Relaxed structures: In0.25Ga0.75As/In0.6875Al0.3125P on In0.25Ga0.75As(001)

Each layer is strained to the substrate's lattice, and an alloy is one quasirandom cell.

Bulk In0.6875Al0.3125P, strained in its (001) plane (5 Al, 11 In and 16 P atoms), relaxed in r2SCAN+rVV10:
32
Lattice="8.1459 0 0 0 8.1459 0 0 0 11.4691" pbc="T T T"
In 4.089 4.092 0.627
In 8.13 4.093 0.628
Al 4.09 8.129 0.64
In 8.13 8.125 0.634
P 2.148 0 2.03
P 2.038 4.071 2.094
P 6.109 4.079 2.123
P 5.997 8.135 2.057
In 2.074 2.031 3.585
In 6.072 2.03 3.592
In 2.077 6.114 3.578
In 6.074 6.114 3.585
P 0.001 2.027 5.048
P 8.14 6.12 5.019
P 4.084 6.007 5.137
P 4.072 2.138 5.165
Al 4.088 4.09 6.542
In 8.125 4.09 6.539
In 4.092 8.131 6.53
In 8.123 8.131 6.531
P 2.145 4.176 7.918
P 5.995 4.074 8.004
P 2.035 8.045 7.979
P 6.107 0.001 8.066
In 2.072 2.042 9.319
Al 6.074 2.036 9.322
Al 2.07 6.109 9.316
Al 6.077 6.111 9.319
P 0.001 6.098 10.544
P 8.045 2.046 10.63
P 4.176 1.936 10.747
P 4.074 6.21 10.66

A superlattice of the two layers (6 Al, 24 As, 17 Ga, 25 In and 24 P atoms), relaxed in r2SCAN:
96
Lattice="8.1459 0 0 0 8.1459 0 0 0 34.4895" pbc="T T T"
In 8.109 0.008 0.745
Ga 4.105 4.064 0.747
Ga 8.107 4.064 0.691
Ga 4.117 0.006 0.769
As 2.019 4.065 2.025
As 2.131 0.006 2.132
As 6.119 4.059 2.194
As 6.026 0.012 2.299
In 2.044 6.079 3.648
Ga 6.096 6.087 3.618
In 2.044 2.065 3.663
Ga 6.094 2.058 3.67
As 8.051 2.036 5.146
As 4.183 6.094 5.119
As 8.032 6.106 5.101
As 4.162 2.047 5.165
Ga 4.122 4.09 6.503
Ga 8.09 4.091 6.502
Ga 4.124 8.123 6.509
Ga 8.092 8.124 6.506
As 2.044 4.159 7.796
As 2.033 8.052 7.827
As 6.095 4.073 7.931
As 6.111 8.144 7.963
In 2.053 2.051 9.316
Ga 6.097 2.057 9.32
Ga 2.053 6.085 9.297
Ga 6.1 6.088 9.314
As 8.138 6.009 10.66
As 4.09 6.102 10.724
As 4.183 2.038 10.816
As 8.04 2.139 10.755
Ga 4.135 8.121 12.147
Ga 4.12 4.093 12.164
Ga 8.086 4.1 12.194
In 8.09 8.121 12.164
As 2.046 4.079 13.463
As 2.143 8.142 13.502
As 6.079 4.1 13.675
As 6.009 8.122 13.715
In 2.078 2.039 15.061
Ga 6.061 2.033 15.071
In 2.079 6.109 15.077
Ga 6.061 6.114 15.12
As 8.051 2.023 16.473
As 8.058 6.123 16.503
As 4.163 1.948 16.608
As 4.156 6.199 16.639
Al 4.105 0.011 18.107
In 8.117 0.011 18.114
In 4.1 4.063 18.101
In 8.114 4.063 18.063
P 2.151 0.01 19.473
P 5.993 0.019 19.532
P 2.025 4.066 19.526
P 6.118 4.056 19.584
In 2.074 2.037 21.028
In 2.076 6.112 21.006
In 6.075 6.112 21.014
In 6.073 2.036 21.074
P 8.141 6.123 22.442
P 0.011 2.029 22.495
P 4.061 2.141 22.61
P 4.084 6.005 22.558
Al 4.087 4.096 23.966
In 8.127 4.098 23.963
In 4.091 8.126 23.952
In 8.125 8.127 23.956
P 2.146 4.18 25.33
P 5.994 4.077 25.415
P 2.035 8.043 25.391
P 6.108 0.002 25.478
In 2.073 2.044 26.717
Al 6.076 2.038 26.724
Al 2.069 6.109 26.716
Al 6.078 6.112 26.719
P 0.003 6.089 27.928
P 8.047 2.057 28.022
P 4.072 6.218 28.04
P 4.176 1.931 28.135
In 4.084 4.098 29.454
In 8.137 4.1 29.496
Al 4.087 8.124 29.491
In 8.138 8.121 29.462
P 2.059 4.077 30.942
P 6.089 4.094 30.949
P 2.136 8.14 30.867
P 6.014 8.12 30.874
In 2.083 2.025 32.411
In 6.072 2.024 32.37
In 2.084 6.118 32.425
In 6.073 6.119 32.418
P 8.128 2.115 33.829
P 8.136 6.03 33.856
P 4.102 2.026 33.961
P 4.096 6.118 33.987
